Relaxed point defects in ReB2 (P63/mmc)

Each is one defect in a periodic cell, named by the atoms that it adds and removes. Nearby atoms may have rearranged, and its site needn't be the most stable one. Unless it was free, the lattice is the bulk crystal's, which may come from another functional.

One interstitial H atom (B12HRe6), relaxed in r2SCAN with the lattice free:
19
Lattice="-4.3875 -2.5331 0 4.3875 -2.5331 0 0 0 7.4636" pbc="T T T"
B -2.926 -1.69 0.426
B -0.001 -1.691 0.426
B 2.924 -1.69 0.426
Re -0.001 -3.378 1.916
Re -1.465 -0.847 1.916
Re 1.463 -0.847 1.916
B -2.926 -1.69 3.408
B -0.001 -1.69 3.408
B 2.924 -1.69 3.408
B -0.001 -3.373 4.13
B -1.469 -0.849 4.13
B 1.467 -0.849 4.13
Re -2.899 -1.675 5.647
Re -0.001 -1.722 5.647
Re 2.897 -1.675 5.647
H -0.001 -0.002 6.057
B -0.001 -3.356 7.168
B -1.484 -0.858 7.168
B 1.482 -0.858 7.168
